Relaxed structures: amorphous SiO2/HfO2 with an oxide layer of 75% Zr and 25% Ba

Each slab has the added oxide between SiO2 below and HfO2 above. Learned potentials melted, quenched and relaxed it. DFT then relaxed only its middle, for up to 12 steps.

A slab (Ba2Hf24O110Si24Zr6), relaxed in r2SCAN:
166
Lattice="10.5 0 0 0 10.5 0 0 0 30" pbc="T T F"
O 3.967 4.629 5.478
O 3.258 1.998 5.714
O 1.226 3.705 5.77
O 4.621 7.228 5.811
Si 2.859 3.557 6.073
O 6.643 5.344 6.141
Si 5.016 5.669 6.225
O 9.648 1.973 6.542
O 9.304 4.615 6.521
O 6.356 9.007 6.476
O 3.869 9.921 6.53
O 8.404 7.239 6.579
Si 4.815 8.59 6.745
O 8.76 9.915 6.703
Si 10.417 3.417 6.752
Si 8.084 5.656 6.906
Si 3.644 0.997 6.96
Si 7.81 8.662 7.108
Si 8.967 0.831 7.491
O 5.014 1.647 7.549
O 2.965 3.715 7.685
O 4.716 5.544 7.803
O 7.546 1.38 8.049
O 2.458 1.23 8.103
O 0.539 3.223 8.271
O 4.599 8.04 8.275
O 8.011 5.58 8.535
O 2.336 6.853 8.459
Si 2.073 2.758 8.637
Si 6.07 1.26 8.696
Si 3.93 6.607 8.701
O 7.625 8.585 8.741
O 9.85 0.458 8.785
O 5.637 10.237 9.065
O 10.43 6.488 9.259
O 0.984 8.976 9.35
Si 1.23 7.398 9.513
Si 9.119 5.664 9.718
Si 6.586 9.158 9.819
Si 0.269 10.301 9.928
O 5.911 2.211 10.045
O 2.377 3.064 10.179
O 3.987 6.079 10.252
O 9.521 4.222 10.382
O 1.409 0.762 10.508
O 5.846 7.993 10.65
O 8.45 6.558 10.888
O 7.345 9.999 10.955
O 1.762 7.193 11.061
O 9.87 9.984 11.224
O 3.859 1.238 11.313
Si 2.354 1.827 11.261
Si 5.232 2.071 11.549
Si 3.149 6.454 11.598
Si 9.448 3.623 11.912
O 9.398 2.005 11.986
Si 5.664 7.78 12.245
Si 8.128 6.092 12.383
Si 9.64 0.453 12.511
O 6.186 1.195 12.487
O 4.96 3.334 12.545
O 8.085 4.426 12.472
O 4.12 7.424 12.487
Si 6.943 10.314 12.49
O 1.832 2.232 12.685
O 2.553 5.446 12.681
O 6.674 6.64 12.793
O 0.107 4.192 12.877
O 6.002 9.131 13.07
O 8.313 10.46 13.301
O 9.27 6.575 13.422
O 0.332 0.072 13.505
Zr 0.819 6.164 13.546
Si 4.956 3.456 14.224
Zr 1.329 3.024 14.451
O 1.673 7.779 14.463
O 5.464 4.923 14.662
O 3.417 3.291 14.812
O 6.023 2.393 14.928
Zr 1.382 9.757 14.903
O 10.041 2.27 14.987
O 1.11 5.038 15.085
O 2.485 0.864 15.173
Ba 7.926 4.706 15.19
Ba 3.49 5.95 15.817
O 8.062 0.505 16.506
O 0.605 9.944 16.673
Zr 6.417 1.639 16.783
Zr 9.695 1.571 16.8
O 1.357 2.809 16.82
O 4.759 0.34 16.947
Hf 3.172 1.769 16.861
O 8.148 3.067 16.988
O 4.675 3.108 17.086
O 2.692 0.252 18.393
O 2.966 5.266 18.39
O 2.93 8.177 18.427
O 6.423 5.197 18.52
O 9.883 5.179 18.497
O 6.361 8.111 18.541
O 9.767 0.123 18.622
O 9.837 8.077 18.611
O 6.525 0.083 18.652
O 9.948 2.662 18.665
Hf 1.056 9.4 18.735
Hf 4.658 9.504 18.683
O 6.437 2.655 18.754
O 2.929 2.757 18.818
Zr 1.169 4.029 18.797
Hf 4.695 4.021 18.947
Hf 8.156 4.043 18.928
Hf 8.131 9.345 19.008
Hf 2.925 6.778 20.002
Hf 6.363 6.714 20.059
Hf 9.933 6.652 20.06
O 4.569 0.297 20.224
Hf 2.806 1.378 20.228
Hf 9.88 1.398 20.243
O 1.204 5.567 20.213
Hf 6.396 1.362 20.258
O 4.63 5.614 20.305
O 8.151 5.605 20.311
O 1.103 0.231 20.351
O 8.153 0.253 20.532
O 1.181 8.085 20.468
O 4.618 8.142 20.495
O 1.118 2.83 20.589
O 4.697 2.824 20.642
O 8.181 2.834 20.605
O 8.097 8.098 20.582
O 2.898 1.702 22.268
O 6.395 1.704 22.266
O 9.893 1.702 22.263
O 2.897 6.952 22.266
O 6.391 6.953 22.268
O 9.896 6.951 22.264
O 2.899 4.229 22.459
O 6.392 4.23 22.46
O 9.897 4.227 22.459
O 2.898 9.479 22.46
O 6.394 9.481 22.458
O 9.896 9.479 22.459
Hf 1.148 3.113 22.747
Hf 8.145 3.114 22.748
Hf 1.146 8.365 22.745
Hf 4.646 8.362 22.749
Hf 8.145 8.364 22.748
Hf 4.645 3.112 22.751
Hf 9.897 0.452 23.848
Hf 2.898 5.699 23.85
Hf 9.897 5.699 23.847
Hf 2.898 0.448 23.851
Hf 6.396 0.45 23.85
Hf 6.395 5.698 23.852
O 1.142 1.745 24.22
O 4.65 1.743 24.226
O 8.148 1.743 24.223
O 1.143 6.993 24.217
O 4.646 6.992 24.224
O 8.148 6.99 24.218
O 4.644 4.549 24.281
O 8.145 4.549 24.274
O 1.149 4.551 24.274
O 1.149 9.803 24.272
O 4.647 9.8 24.277
O 8.145 9.801 24.274

A slab (Ba2Hf24O110Si24Zr6), relaxed in r2SCAN:
166
Lattice="10.5 0 0 0 10.5 0 0 0 30" pbc="T T F"
O 2.502 4.258 5.329
O 5.231 5.897 5.551
O 10.445 3.09 5.747
Si 3.899 4.96 5.979
O 7.493 2.953 6.173
O 7.966 6.501 6.208
Si 1.437 3.488 6.342
O 4.702 3.563 6.306
Si 9.06 3.06 6.688
Si 6.396 6.218 6.695
O 0.376 6.528 6.721
O 2.119 2.193 7.006
O 3.147 6.063 6.951
Si 6.14 3.351 7.055
Si 9.309 6.097 7.091
O 9.16 4.525 7.332
O 6.425 4.864 7.632
Si 1.668 5.991 7.641
O 5.918 7.503 7.551
O 9.197 1.808 7.721
O 1.319 4.409 7.702
O 5.834 2.175 8.125
O 5.696 10.062 8.289
O 3.481 0.656 8.371
O 9.209 6.753 8.539
Si 2.323 1.757 8.559
Si 6.169 8.598 8.71
Si 5.029 0.92 8.789
O 7.749 8.847 8.902
O 0.892 1.212 9.08
O 1.892 6.64 9.121
Si 9.854 1.72 9.204
Si 8.867 7.907 9.604
O 2.956 2.772 9.675
O 9.983 3.15 9.946
O 5.491 7.881 10.017
O 8.954 0.835 10.167
O 3.891 5.675 10.312
O 9.917 8.968 10.254
O 4.944 1.187 10.41
Si 2.3 5.995 10.538
O 1.215 4.857 10.837
O 6.478 5.509 10.933
Si 5.186 6.5 10.852
O 8.414 7.164 10.94
Si 3.753 2.189 10.985
Si 9.18 10.105 11.18
Si 10.441 3.954 11.274
O 9.06 4.734 11.67
Si 7.904 5.85 11.665
O 7.678 9.812 11.739
O 4.48 3.393 11.795
O 2.227 6.972 11.832
O 2.746 1.472 12.018
O 4.798 6.981 12.363
O 10.085 10.498 12.475
O 0.456 3.144 12.576
Si 3.326 7.246 12.988
Zr 6.735 0.202 13.239
O 6.295 2.095 13.181
O 7.581 6.268 13.188
Si 5.069 3.161 13.293
O 3.193 8.803 13.365
Zr 1.827 2.115 13.707
O 5.668 4.516 13.893
Si 9.858 0.077 14.105
O 3.832 2.702 14.236
O 3.089 6.367 14.348
O 8.262 0.017 14.435
Si 6.793 5.539 14.408
O 5.206 10.169 14.35
O 0.003 1.49 14.594
Si 3.716 9.662 14.621
O 10.409 5.592 14.659
O 0.089 9.328 14.807
O 2.56 0.289 14.903
O 5.997 6.749 15.147
O 1.471 3.538 15.284
O 7.951 4.819 15.278
Zr 9.767 3.719 15.408
Zr 1.607 5.669 15.55
O 3.709 8.704 15.967
Ba 8.934 7.367 16.161
O 8.656 2.399 16.447
Zr 1.397 9.42 16.394
O 1.205 7.433 16.466
Zr 4.578 6.901 16.581
Ba 3.737 2.48 16.811
O 3.313 5.311 17.006
O 10.281 4.694 17.148
O 6.287 3.488 17.369
O 10.257 9.887 17.422
Si 7.511 2.448 17.541
O 2.596 0.163 17.605
O 6.276 6.412 17.579
O 6.934 0.976 17.929
O 4.092 7.137 18.692
Hf 6.68 5.043 18.824
O 8.22 3.266 18.9
O 1.624 3.688 19.07
Hf 3.072 5.391 19.126
O 8.515 5.939 19.064
O 1.219 6.204 19.086
Hf 10.251 4.863 19.16
O 8.31 8.75 19.15
O 4.772 4.231 19.339
O 1.406 8.782 19.253
O 4.93 9.536 19.353
Hf 10.14 9.907 19.368
Hf 2.926 10.209 19.455
Hf 6.836 10.237 19.525
O 3.481 1.577 20.036
O 1.064 0.731 20.059
O 8.733 0.687 20.088
O 6.402 6.495 20.424
O 6.357 1.373 20.64
Hf 4.793 7.788 20.596
Hf 1.579 2.533 20.666
Hf 8.306 7.375 20.671
Hf 8.209 2.442 20.776
Hf 4.893 2.815 20.779
Hf 1.28 7.45 20.777
O 10.124 3.421 20.921
O 10.079 6.27 20.95
O 3.139 6.46 20.889
O 6.709 3.826 21.182
O 10.089 8.823 21.176
O 6.666 8.931 21.216
O 3.106 9.021 21.224
O 3.109 3.751 21.301
O 1.367 2.534 22.854
O 4.864 2.534 22.854
O 8.366 2.536 22.853
O 1.368 7.784 22.856
O 4.866 7.784 22.857
O 8.37 7.785 22.856
O 4.871 5.061 23.05
O 8.372 5.063 23.048
O 1.371 10.31 23.05
O 4.87 10.31 23.05
O 8.371 10.311 23.047
O 1.373 5.061 23.05
Hf 3.121 3.946 23.34
Hf 6.621 3.947 23.337
Hf 10.121 3.948 23.338
Hf 3.12 9.196 23.341
Hf 6.62 9.198 23.339
Hf 10.12 9.197 23.34
Hf 1.371 1.283 24.438
Hf 4.871 1.283 24.438
Hf 8.372 1.284 24.436
Hf 1.373 6.532 24.44
Hf 4.873 6.531 24.44
Hf 8.373 6.532 24.439
O 3.117 2.576 24.813
O 6.618 2.577 24.809
O 10.118 2.577 24.809
O 3.118 7.826 24.815
O 6.619 7.827 24.811
O 10.121 7.827 24.813
O 3.122 0.135 24.864
O 6.623 0.136 24.863
O 10.121 0.135 24.863
O 3.124 5.384 24.865
O 6.624 5.385 24.864
O 10.122 5.386 24.863

A slab (Ba2Hf24O110Si24Zr6), relaxed in r2SCAN:
166
Lattice="10.5 0 0 0 10.5 0 0 0 29" pbc="T T F"
O 4.016 4.548 5.145
O 9.2 5.596 5.217
O 5.059 8.904 5.226
O 1.372 5.433 5.264
O 3.246 7.139 5.324
O 6.581 5.103 5.351
O 7.426 7.683 5.39
O 5.934 2.507 5.509
O 7.062 10.428 5.463
O 8.515 2.015 5.612
O 2.529 9.743 5.603
Si 2.9 5.617 5.732
O 0.161 3.307 5.785
Si 5.436 4.038 5.816
Si 7.759 6.128 5.799
O 0.315 0.647 5.915
Si 0.003 4.905 5.938
Si 3.629 8.592 5.896
Si 6.535 8.962 5.892
Si 7.073 1.446 6.043
Si 9.963 1.967 6.315
Si 1.467 10.311 6.688
O 5.168 4.098 7.432
O 2.956 5.472 7.358
O 7.894 6.068 7.41
O 0.84 8.974 7.406
O 10.377 5.223 7.537
O 3.792 8.636 7.532
O 6.391 8.9 7.531
O 7.075 1.338 7.661
O 2.117 0.875 7.762
O 9.82 1.981 7.935
O 5.305 6.587 7.891
O 4.625 1.343 8.24
Si 4.356 5.309 8.156
Si 5.158 8.145 8.274
Si 9.157 5.873 8.39
Si 6.085 1.618 8.914
O 9.658 7.355 8.882
Si 0.045 8.731 8.86
Si 3.178 1.171 8.95
O 9.557 10.052 9.079
Si 9.666 1.175 9.299
O 8.646 4.703 9.434
O 6.367 3.087 9.551
O 4.12 5.226 9.723
O 5.201 8.481 9.813
O 2.862 2.435 9.918
O 8.413 1.882 10.032
O 3.398 10.418 9.98
O 6.058 0.461 10.133
Si 7.848 3.465 10.188
O 1.034 8.663 10.155
O 0.341 1.455 10.365
Si 4.846 9.913 10.477
Si 4.17 5.357 11.343
Si 2.913 2.74 11.525
O 7.883 3.752 11.726
O 2.96 4.33 11.788
O 3.843 6.893 11.775
Si 0.933 8.701 11.802
Si 0.362 1.279 11.988
O 5.559 4.943 11.964
O 4.864 9.486 12.025
O 4.195 2.004 12.193
O 0.234 10.153 12.174
O 0.069 7.46 12.327
O 1.722 2.04 12.371
Ba 7.799 10.262 12.475
Si 3.922 8.251 12.64
O 2.382 8.815 12.574
O 9.703 1.868 12.93
O 6.464 1.882 13.406
Zr 6.864 4.282 13.388
O 7.726 7.753 13.49
Si 4.856 2.104 13.666
O 8.908 4.857 13.846
Zr 9.538 6.93 14.017
O 4.505 8.166 14.119
O 4.841 3.615 14.307
O 6.256 5.831 14.611
O 10.192 8.811 14.63
Zr 9.451 3.012 14.657
O 4.559 1.082 14.877
Hf 6.42 7.853 15.04
O 7.04 9.906 15.128
O 7.432 3.3 15.264
O 8.71 1.231 15.494
O 0.727 3.171 15.528
O 0.132 6.189 15.528
Hf 6.654 1.382 15.608
Ba 2.563 9.551 15.569
O 2.949 5.355 15.808
Zr 4.847 5.06 15.907
Zr 9.226 9.776 15.968
O 8.091 7.715 16.229
O 0.469 0.36 16.365
O 5.109 7.029 16.525
Hf 1.176 4.971 16.578
O 5.966 1.303 17.476
Zr 1.007 1.912 17.465
O 5.376 4.025 17.609
O 2.845 0.851 17.686
O 10.184 3.571 17.742
O 2.582 3.401 17.86
O 9.364 9.289 17.923
O 2.994 8.675 17.956
O 6.233 9.012 18.097
Hf 4.309 2.163 18.236
Hf 8.049 7.699 18.299
O 1.357 5.732 18.424
Hf 4.671 7.662 18.444
O 9.256 6.289 18.823
O 6.513 6.497 18.836
O 0.707 0.962 19.205
Hf 9.667 4.519 19.433
O 4.144 5.975 19.421
Hf 2.629 9.986 19.437
O 8.002 0.872 19.545
Hf 2.568 4.688 19.529
Hf 5.986 4.748 19.496
Hf 6.319 10.37 19.572
O 4.469 0.819 19.681
Hf 9.673 10.255 19.669
O 7.799 3.868 19.9
O 4.369 3.446 19.962
O 0.902 3.67 20.133
O 4.384 8.84 20.089
O 7.939 8.816 20.07
O 0.927 9.026 20.067
O 2.637 4.785 21.68
O 6.139 4.786 21.68
O 9.637 4.785 21.679
O 2.635 10.037 21.692
O 6.138 10.036 21.69
O 9.635 10.037 21.695
O 2.637 2.256 21.879
O 6.134 2.257 21.88
O 9.635 2.258 21.881
O 2.637 7.511 21.884
O 6.135 7.51 21.884
O 9.636 7.51 21.885
Hf 0.886 3.371 22.161
Hf 4.386 3.37 22.164
Hf 7.885 3.372 22.162
Hf 0.886 8.624 22.177
Hf 4.387 8.623 22.174
Hf 7.886 8.624 22.175
Hf 2.636 0.787 23.274
Hf 6.136 0.785 23.273
Hf 9.634 0.789 23.276
Hf 2.636 6.032 23.266
Hf 6.135 6.033 23.266
Hf 9.635 6.031 23.267
O 0.886 4.737 23.636
O 4.387 4.736 23.637
O 7.888 4.737 23.637
O 4.39 9.989 23.648
O 0.886 1.933 23.691
O 4.384 1.931 23.695
O 7.884 1.933 23.692
O 0.886 7.177 23.695
O 4.385 7.177 23.696
O 7.884 7.177 23.695
O 0.887 9.991 23.651
O 7.884 9.99 23.651

A slab (Ba2Hf24O110Si24Zr6), relaxed in r2SCAN:
166
Lattice="10.5 0 0 0 10.5 0 0 0 30" pbc="T T F"
O 4.233 2.712 5.543
O 6.726 3.791 5.473
O 1.91 1.123 5.933
O 9.252 4.657 5.969
O 4.84 5.424 6.137
Si 5.255 3.833 6.158
O 0.233 6.815 6.286
O 0.331 9.541 6.308
Si 3.357 1.663 6.459
Si 7.985 3.82 6.501
O 4.16 0.255 6.687
O 8.288 2.269 6.82
O 8.543 8.26 6.762
Si 10.364 5.351 6.925
Si 10.164 8.204 6.921
Si 1.011 0.326 7.034
O 1.026 4.237 7.068
O 6.202 9.382 7.161
O 4.175 7.852 7.293
Si 4.406 6.244 7.503
Si 4.647 9.438 7.54
O 10.489 1.35 7.74
O 2.946 2.609 7.74
O 5.408 3.419 7.755
Si 7.622 9.087 7.815
O 7.623 4.59 7.892
O 3.037 5.492 7.894
Si 8.918 1.454 8.058
Si 2.288 4.052 8.069
O 8.337 10.475 8.152
O 1.908 10.267 8.258
O 9.9 5.67 8.457
O 10.433 8.205 8.536
Si 6.268 4.406 8.744
O 5.475 5.844 8.711
O 4.267 9.809 9.081
O 7.386 8.302 9.2
O 8.599 2.178 9.456
Si 10.288 6.881 9.463
O 1.825 3.984 9.621
Si 2.857 10.402 9.578
O 6.479 3.691 10.145
O 3.184 1.384 10.16
O 1.181 6.523 10.189
O 9.244 7.219 10.648
Si 7.636 2.669 10.663
Si 1.54 5.054 10.782
Si 7.832 8.032 10.751
O 2.357 9.467 10.802
O 6.982 1.42 11.432
O 7.811 9.474 11.399
Si 3.229 1.782 11.743
O 8.426 3.555 11.734
O 0.29 4.638 11.703
O 2.774 5.303 11.755
O 7.096 7.073 11.921
Si 7.917 0.338 12.246
O 9.448 0.827 12.191
O 1.699 2.036 12.174
O 4.115 3.075 12.153
Si 2.779 9.63 12.381
O 3.762 0.428 12.509
Si 9.596 4.135 12.64
Si 3.557 4.43 12.903
O 3.508 8.302 12.959
O 1.392 9.857 13.173
O 8.984 5.491 13.316
Si 7.928 6.723 13.337
Zr 0.452 1.198 13.428
O 4.701 5.456 13.357
Ba 0.863 7.193 13.746
O 7.467 0.216 13.773
O 10.048 3.131 13.807
O 8.793 8.006 13.754
Zr 4.917 7.341 14.027
O 2.535 4.077 14.085
O 6.807 6.421 14.473
O 1.523 1.545 15.249
O 5.932 8.837 15.196
O 9.914 10.448 15.181
Zr 8.133 9.335 15.289
Ba 7.751 2.45 15.426
O 1.836 8.696 15.634
Zr 1.556 3.754 15.848
O 4.277 6.775 15.78
O 1.517 5.824 15.987
O 5.355 3.766 16.249
Hf 1.078 10.398 16.25
O 4.601 1.244 16.309
Zr 6.111 5.603 16.439
O 7.336 0.15 16.579
O 10.269 3.449 16.66
O 8.674 8.013 16.729
O 7.941 4.991 16.788
Hf 5.406 10.002 16.758
Zr 2.562 7.282 16.973
Si 4.464 2.668 17.1
O 2.909 3.142 17.211
O 3.709 9.17 17.701
O 0.546 0.434 18.075
O 7.986 2.441 18.178
Hf 9.169 4.207 18.176
O 5.728 6.226 18.192
O 0.858 8.261 18.166
Hf 9.399 7.66 18.522
O 5.136 2.47 18.551
O 2.811 6.18 18.558
O 6.019 9.599 18.635
O 10.276 5.788 18.859
Hf 9.283 1.117 18.969
O 9.075 9.57 19.229
O 10.328 2.872 19.359
O 7.682 4.452 19.72
Hf 4.12 9.507 19.732
O 7.813 7.455 19.826
O 2.596 0.467 19.879
Hf 6.517 2.669 19.94
Hf 1.024 9.501 19.908
Hf 1.526 6.237 19.993
Hf 1.581 2.341 20.147
Hf 6.337 6.01 20.051
O 2.593 8.247 20.227
Hf 7.161 9.474 20.228
O 7.785 0.98 20.316
O 1.855 4.263 20.312
O 5.275 0.512 20.619
O 0.108 0.784 20.629
O 5.328 4.276 20.624
O 0.048 7.763 20.584
O 5.351 7.94 20.586
O 1.258 2.526 22.211
O 6.508 2.529 22.21
O 1.255 6.016 22.212
O 6.507 6.019 22.212
O 1.254 9.517 22.209
O 6.504 9.522 22.207
O 3.98 2.519 22.411
O 9.229 2.52 22.405
O 3.978 6.016 22.412
O 9.228 6.019 22.409
O 3.975 9.515 22.405
O 9.227 9.52 22.399
Hf 5.089 0.766 22.693
Hf 10.341 0.77 22.691
Hf 5.095 4.269 22.699
Hf 10.344 4.269 22.695
Hf 5.09 7.766 22.695
Hf 10.341 7.769 22.692
Hf 2.506 2.516 23.798
Hf 7.756 2.518 23.795
Hf 2.504 6.014 23.8
Hf 7.756 6.019 23.798
Hf 2.503 9.513 23.796
Hf 7.755 9.519 23.791
O 1.208 0.77 24.165
O 3.648 0.761 24.218
O 6.459 0.772 24.164
O 8.9 0.766 24.216
O 1.211 4.269 24.173
O 3.654 4.264 24.224
O 6.462 4.272 24.174
O 8.903 4.267 24.218
O 1.207 7.766 24.168
O 3.649 7.766 24.223
O 6.46 7.773 24.166
O 8.9 7.772 24.217

A slab (Ba2Hf24O110Si24Zr6), relaxed in r2SCAN:
166
Lattice="10.5 0 0 0 10.5 0 0 0 30" pbc="T T F"
O 2.177 1.953 5.418
O 4.917 3.121 5.68
O 10.025 1.533 5.836
O 7.594 2.522 5.932
O 1.139 9.95 5.938
O 7.888 10.375 6.065
Si 1.027 1.058 6.196
Si 3.613 2.255 6.191
O 4.228 0.771 6.365
Si 8.544 1.323 6.481
Si 6.32 3.353 6.517
O 6.665 4.953 6.524
O 7.317 7.693 6.462
O 0.892 7.412 6.677
O 9.104 5.886 6.798
O 3.289 8.769 6.816
O 0.946 4.78 7.019
Si 1.653 8.799 6.985
Si 7.544 6.204 7.105
Si 7.343 9.203 7.065
Si 0.102 6.146 7.327
Si 4.272 9.977 7.335
O 3.107 3.1 7.491
O 5.803 9.532 7.457
O 1.308 1.248 7.802
O 6.145 2.661 7.996
Si 2.081 4.221 8.026
O 8.712 1.345 8.125
O 8.376 9.32 8.345
O 3.034 5.487 8.382
O 1.35 9.315 8.527
O 3.615 0.023 8.72
O 7.179 6.339 8.684
Si 2.012 0.276 8.913
O 10.498 6.438 8.906
Si 8.544 0.18 9.249
O 1.427 3.626 9.322
O 4.666 7.085 9.451
Si 5.791 3.112 9.617
O 5.7 4.697 9.586
Si 3.33 6.201 9.787
Si 6.039 6.226 9.772
O 9.884 0 10.112
O 2.098 7.126 10.245
O 7.359 0.252 10.356
O 1.814 0.687 10.441
Si 0.563 6.594 10.409
O 4.413 2.795 10.49
O 6.979 2.676 10.617
O 10.316 2.456 10.807
Si 0.913 3.634 10.844
Si 0.31 0.924 11.038
O 3.613 5.244 11.041
O 0.426 5.138 11.105
Ba 4.897 9.303 11.144
O 6.404 6.828 11.191
O 10.346 7.626 11.405
Si 7.076 1.361 11.607
Si 3.686 3.74 11.688
O 2.154 3.187 11.772
O 5.753 0.869 12.319
O 0.247 0.646 12.608
O 8.302 1.541 12.643
O 3.079 8.909 12.647
O 8.085 7.872 12.719
Si 6.79 6.878 12.792
Si 9.61 7.411 12.854
O 4.189 3.869 13.21
O 7.04 5.374 13.268
Si 9.726 1.66 13.437
O 9.652 5.913 13.386
O 10.303 3.147 13.465
O 5.715 7.725 13.635
O 1.967 5.84 13.716
Zr 2.058 7.923 13.882
O 10.378 8.3 13.983
Ba 4.098 0.802 14.411
Zr 0.24 4.775 14.608
O 9.659 1.033 14.925
Zr 3.566 5.078 14.919
Zr 7.142 4.617 15.128
O 2.109 9.435 15.169
O 6.11 2.918 15.367
O 1.927 3.933 15.403
O 5.463 5.731 15.459
O 3.268 7.113 15.495
O 7.601 8.953 15.607
Hf 5.959 7.803 15.744
O 1.751 1.339 15.767
O 9.094 3.963 15.775
Zr 9.342 8.182 15.968
Si 0.277 0.736 16.065
O 0.124 6.404 16.104
O 7.796 6.506 16.075
O 4.714 9.309 16.177
O 0.005 9.729 16.597
O 3.961 4.022 16.84
Hf 2.91 8.766 16.756
Zr 2.303 2.833 17.155
O 4.024 1.507 17.347
Hf 5.597 2.811 17.312
O 10.495 1.729 17.389
O 6.964 4.347 17.513
O 7.459 1.776 17.595
Hf 8.932 3.18 17.677
O 5.949 7.471 17.93
O 1.162 4.26 17.982
Hf 0.455 6.037 18.099
Hf 7.56 6.178 18.122
O 2.054 7.381 18.065
O 9.19 7.612 18.096
O 2.4 9.997 18.414
O 9.198 4.999 18.535
O 5.677 10.193 18.835
O 9.135 10.308 18.972
Hf 3.94 0.706 19.299
Hf 0.391 0.794 19.339
O 2.162 2.056 19.294
Hf 7.347 0.691 19.363
O 5.587 2.288 19.421
O 9.274 2.323 19.538
Hf 2.285 8.218 19.918
Hf 5.625 8.265 19.86
Hf 9.241 8.475 19.978
O 7.369 6.699 20.073
O 0.432 6.77 20.076
O 3.942 6.84 20.136
O 0.57 9.42 20.227
O 3.906 9.382 20.336
O 7.398 9.263 20.351
O 0.445 4.071 21.042
O 3.914 4.07 20.997
O 7.423 4.068 21.011
O 0.458 1.516 21.237
O 3.883 1.528 21.223
O 7.397 1.523 21.231
Hf 2.188 3.089 21.425
Hf 5.661 3.101 21.423
Hf 9.18 3.129 21.468
O 2.162 7.526 21.846
O 5.664 7.525 21.84
O 9.176 7.522 21.845
Hf 0.434 5.988 22.044
Hf 3.933 5.992 22.043
Hf 7.438 5.989 22.042
O 2.183 5.003 22.541
O 5.684 5.005 22.54
O 9.182 4.999 22.55
O 2.167 10.096 22.522
O 5.672 10.098 22.511
O 9.167 10.092 22.525
Hf 0.412 0.695 23.07
Hf 3.914 0.697 23.059
Hf 7.415 0.697 23.071
O 2.172 2.033 23.225
O 5.671 2.033 23.227
O 9.173 2.029 23.243
Hf 5.67 8.433 23.646
Hf 2.169 8.428 23.651
Hf 9.173 8.425 23.653
O 0.424 7.174 23.789
O 3.923 7.178 23.783
O 7.423 7.18 23.78
O 0.419 9.615 24.371
O 3.925 9.619 24.363
O 7.413 9.618 24.371
